Relaxed structures from a DFT study of interstitial F in amorphous In-Ga-Zn oxide (In:Ga:Zn = 3:1:1)

They can include metastable forms and reference structures, such as a clean host or a free molecule. Learned potentials proposed many of the starting structures, and made any amorphous part.

A periodic cell (FGa14In42O98Zn14, charge -1), relaxed in r2SCAN:
169
Lattice="13.0071 0 0 0 13.0071 0 0 0 13.0071" pbc="T T T"
O 11.77 0.755 0.036
O 3.165 5.86 0.009
O 3.551 11.492 0.177
O 8.104 8.395 0.293
O 10.361 5.694 0.504
Ga 5.014 5.991 0.507
Zn 11.408 10.382 0.549
Zn 8.209 10.401 0.602
O 8.845 0.61 0.744
O 6.935 5.496 0.73
Ga 1.858 6.936 0.704
Ga 11.617 7.073 0.651
Ga 7.992 2.179 0.833
In 3.243 3.399 0.931
O 1.195 3.783 0.946
In 12.606 2.408 0.983
In 1.847 10.34 1.098
Ga 3.232 0.244 1.201
O 5.388 7.685 1.237
O 1.486 12.57 1.349
Ga 4.931 10.869 1.436
O 6.229 2.244 1.464
O 11.651 8.741 1.473
O 4.492 4.753 1.951
In 7.48 7.301 2.003
Zn 9.984 0.004 2.147
O 11.531 11.749 2.068
O 8.608 3.316 2.225
O 8.891 11.212 2.238
In 6.561 4.203 2.343
O 4.663 12.62 2.271
O 11.824 3.71 2.378
In 10.099 4.897 2.405
O 1.951 6.905 2.529
O 3.328 1.88 2.563
O 12.039 6.548 2.639
O 3.424 10.204 2.57
O 6.085 10.279 2.695
In 0.461 5.1 2.933
O 0.731 9.828 2.888
O 0.265 1.5 3.054
O 9.039 6.481 3.109
In 5.443 1.389 3.231
Ga 12.404 8.357 3.15
In 0.279 12.183 3.158
O 6.23 6.076 3.43
In 3.682 5.952 3.467
Zn 10.435 10.827 3.481
O 10.291 1.106 3.74
O 7.726 8.76 3.666
Ga 1.992 1.554 3.816
O 2.187 4.414 3.78
Zn 2.194 8.812 3.807
In 7.499 11.287 3.804
O 7.216 0.44 4.017
O 2.104 12.716 4.085
In 8.588 2.339 4.241
In 11.82 2.609 4.224
O 6.531 3.19 4.229
In 5.688 8.743 4.163
O 11.029 9.159 4.192
In 3.881 11.642 4.221
O 3.804 7.891 4.447
O 9.995 3.986 4.476
In 9.354 7.951 4.583
O 0.39 8.103 4.891
O 12.148 11.732 4.853
O 12.63 4.541 4.981
O 4.7 0.569 5.101
O 9.189 11.496 5.057
O 5.504 10.616 5.202
In 6.34 5.187 5.303
O 4.251 5.277 5.378
F 2.543 10.356 5.411
Zn 10.702 12.968 5.428
O 1.933 2.148 5.545
Ga 10.957 5.065 5.665
In 12.477 9.912 5.736
O 10.556 6.836 5.828
In 2.153 4.341 5.879
O 6.175 7.386 5.904
In 6.781 0.667 6.13
O 11.819 1.682 6.086
O 8.643 1.643 6.225
In 4.007 7.092 6.547
O 8.686 8.934 6.492
O 2.04 6.358 6.595
In 3.575 1.309 6.742
Ga 0.607 7.428 6.741
O 7.084 4.358 6.98
Zn 0.391 1.915 7.149
Zn 5.362 10.568 7.141
In 9.068 11.07 7.142
Ga 7.342 7.874 7.227
O 3.588 3.475 7.255
O 10.509 4.385 7.329
O 0.752 9.181 7.28
O 11.045 9.999 7.264
O 6.968 11.987 7.363
O 10.487 12.718 7.459
O 5.56 1.587 7.639
In 10.293 1.884 7.612
O 0.831 3.935 7.564
In 2.353 10.466 7.628
O 3.935 12.004 7.634
In 10.352 7.957 7.661
O 3.831 8.945 7.698
O 12.318 6.838 8.018
O 0.872 11.915 7.989
O 8.532 6.789 8.093
O 2.014 1.431 8.219
In 5.43 3.937 8.22
O 5.026 6.168 8.233
Zn 11.968 11.607 8.204
O 6.383 9.097 8.251
In 8.521 4.779 8.524
In 12.157 4.568 8.587
O 12.079 2.349 8.876
In 2.258 3.363 8.988
In 5.603 12.948 8.96
O 9.303 2.937 9.079
O 8.819 10.791 9.229
In 4.824 7.887 9.361
Ga 7.246 10.045 9.643
In 1.905 12.886 9.58
O 10.347 8.427 9.702
O 6.911 4.002 9.773
O 4.165 3.404 9.87
O 5.877 11.183 9.998
O 3.022 6.956 10.139
O 11.982 11.125 10.099
In 12.154 7.446 10.271
O 3.899 0.191 10.358
O 2.224 10.885 10.355
In 8.222 2.015 10.51
O 11.926 5.395 10.458
O 0.79 8.645 10.541
Zn 10.257 10.37 10.452
O 6.435 1.058 10.611
O 7.327 8.582 10.737
O 9.925 0.797 10.76
In 11.832 1.649 10.849
O 1.751 4.262 10.764
O 8.912 5.649 10.92
Ga 0.458 10.433 10.854
O 0.654 0.625 11.035
In 3.664 5.184 11.041
O 4.308 9.089 11.079
Ga 2.521 8.363 11.179
In 4.25 11.237 11.267
In 4.724 1.979 11.371
In 9.124 7.68 11.446
O 5.531 6.432 11.621
In 7.059 4.865 11.679
Zn 10.459 4.76 11.807
Zn 0.357 4.669 12.002
O 11.098 7.9 12.05
O 11.848 3.349 12.148
O 8.17 3.127 12.28
O 4.841 3.875 12.39
In 6.033 8.548 12.413
O 9.854 10.86 12.39
Zn 9.949 12.813 12.377
O 0.237 10.759 12.679
Zn 0.382 12.739 12.727
O 3.38 1.531 12.915
O 0.266 6.383 12.992
O 2.284 8.59 13.003
O 6.129 10.588 12.984

A periodic cell (FGa14In42O98Zn14, charge -1), relaxed in HSE06:
169
Lattice="13.0071 0 0 0 13.0071 0 0 0 13.0071" pbc="T T T"
O 3.19 5.924 0.002
O 2.233 8.556 0.028
O 3.641 11.424 0.129
O 11.79 0.874 0.325
O 8.133 8.219 0.256
O 6.275 10.432 0.253
O 10.405 5.664 0.514
Ga 5.016 5.981 0.519
Zn 11.409 10.411 0.513
Ga 11.624 7.074 0.618
Zn 8.307 10.179 0.589
O 1.322 3.747 0.728
O 6.915 5.438 0.735
Ga 1.836 6.887 0.747
O 8.883 0.582 0.83
Ga 8.014 2.155 0.845
In 12.723 2.553 1.031
In 3.307 3.342 0.961
Ga 3.271 0.126 1.066
In 1.876 10.318 1.077
O 5.413 7.663 1.242
O 1.535 12.519 1.328
O 11.63 8.76 1.403
O 6.26 2.227 1.482
Ga 5.002 10.865 1.526
Zn 10.512 0.328 1.883
O 4.483 4.768 1.964
In 7.46 7.214 1.999
O 11.675 11.753 2.048
O 9.035 11.029 2.129
O 8.642 3.318 2.205
O 4.65 12.677 2.19
In 6.556 4.16 2.353
In 10.12 4.906 2.409
O 11.948 3.834 2.452
O 3.466 10.19 2.518
O 12.017 6.639 2.637
O 1.941 6.893 2.565
O 3.409 2.005 2.655
O 0.758 9.8 2.854
O 0.332 1.539 3.101
O 9.086 6.521 3.079
Ga 12.369 8.434 3.092
In 5.422 1.387 3.233
O 5.92 10.703 3.155
In 0.394 12.179 3.187
In 0.4 5.323 3.252
O 6.296 5.983 3.442
Zn 10.533 10.909 3.418
In 3.681 5.931 3.482
O 7.608 8.736 3.532
In 7.718 11.532 3.564
O 10.393 1.168 3.674
Ga 2.06 1.577 3.831
Zn 2.183 8.775 3.83
O 2.124 4.47 3.866
O 7.258 0.533 3.978
O 2.208 12.735 4.055
In 8.625 2.322 4.192
In 11.863 2.666 4.246
O 6.554 3.172 4.242
O 11.011 9.196 4.159
In 3.94 11.592 4.211
In 5.698 8.819 4.287
O 3.822 7.854 4.416
O 9.98 3.993 4.466
In 9.29 8.043 4.507
O 12.201 11.724 4.828
O 0.353 8.069 4.88
O 9.236 11.552 4.995
O 4.767 0.519 5.118
O 12.534 4.619 5.097
In 6.342 5.146 5.308
F 2.239 10.384 5.346
O 4.263 5.27 5.391
Zn 10.756 12.985 5.383
O 4.979 10.331 5.476
O 2.004 2.131 5.577
Ga 10.831 5.111 5.69
In 12.477 9.891 5.708
O 10.405 6.872 5.796
In 2.26 4.331 5.942
O 6.169 7.365 5.913
In 6.8 0.685 6.123
O 11.831 1.706 6.087
O 8.675 1.616 6.17
O 8.601 8.965 6.442
In 4.005 7.123 6.529
O 2.048 6.366 6.578
Ga 0.604 7.423 6.732
In 3.602 1.246 6.766
O 7.07 4.374 7.007
Zn 0.419 1.927 7.131
In 9.047 11.078 7.076
Ga 7.306 7.88 7.242
O 11.002 9.984 7.197
O 3.638 3.436 7.289
O 0.702 9.175 7.281
Zn 5.331 10.594 7.282
O 6.952 11.97 7.311
O 10.463 4.45 7.371
O 10.486 12.7 7.422
In 2.315 10.472 7.543
O 5.578 1.554 7.643
In 10.29 1.841 7.595
O 0.865 3.921 7.569
In 10.308 7.963 7.614
O 3.883 12.037 7.699
O 3.704 8.893 7.776
O 12.292 6.828 7.966
O 0.857 11.921 7.967
O 8.5 6.809 8.108
O 2.012 1.427 8.238
O 4.994 6.179 8.226
Zn 11.96 11.566 8.166
In 5.436 3.988 8.253
O 6.325 9.067 8.301
In 12.174 4.563 8.542
In 8.526 4.785 8.518
O 12.025 2.362 8.886
O 9.211 2.87 8.984
In 2.295 3.344 8.986
In 5.575 12.964 8.981
O 8.785 10.78 9.167
In 4.734 7.871 9.362
Ga 7.221 10.052 9.641
In 1.813 12.901 9.589
O 10.346 8.394 9.653
O 6.926 4.021 9.793
O 4.192 3.406 9.887
O 11.971 11.056 10.049
O 5.854 11.199 10.028
O 3.013 6.912 10.187
In 12.16 7.433 10.209
O 3.845 0.207 10.349
O 2.157 10.93 10.344
O 11.96 5.392 10.405
Zn 10.241 10.319 10.364
In 8.171 2.062 10.484
O 6.42 1.052 10.617
O 0.791 8.622 10.558
O 1.768 4.273 10.703
O 9.878 0.844 10.841
O 7.366 8.653 10.788
In 11.775 1.687 10.868
O 8.932 5.617 10.907
Ga 0.431 10.406 10.855
O 0.516 0.573 11.062
In 3.658 5.151 11.083
O 4.281 9.074 11.104
Ga 2.497 8.287 11.238
In 4.117 11.219 11.16
In 4.717 1.97 11.369
In 9.128 7.644 11.402
O 5.555 6.409 11.63
In 7.088 4.869 11.698
Zn 10.531 4.802 11.79
Zn 0.418 4.65 11.991
O 11.097 7.829 11.987
O 11.867 3.353 12.142
O 8.12 3.087 12.281
O 9.838 10.801 12.311
Zn 9.619 12.704 12.302
O 4.806 3.846 12.414
In 6.039 8.511 12.417
O 0.237 10.771 12.664
Zn 0.28 12.751 12.808
O 3.409 1.496 12.913
O 0.267 6.367 12.993
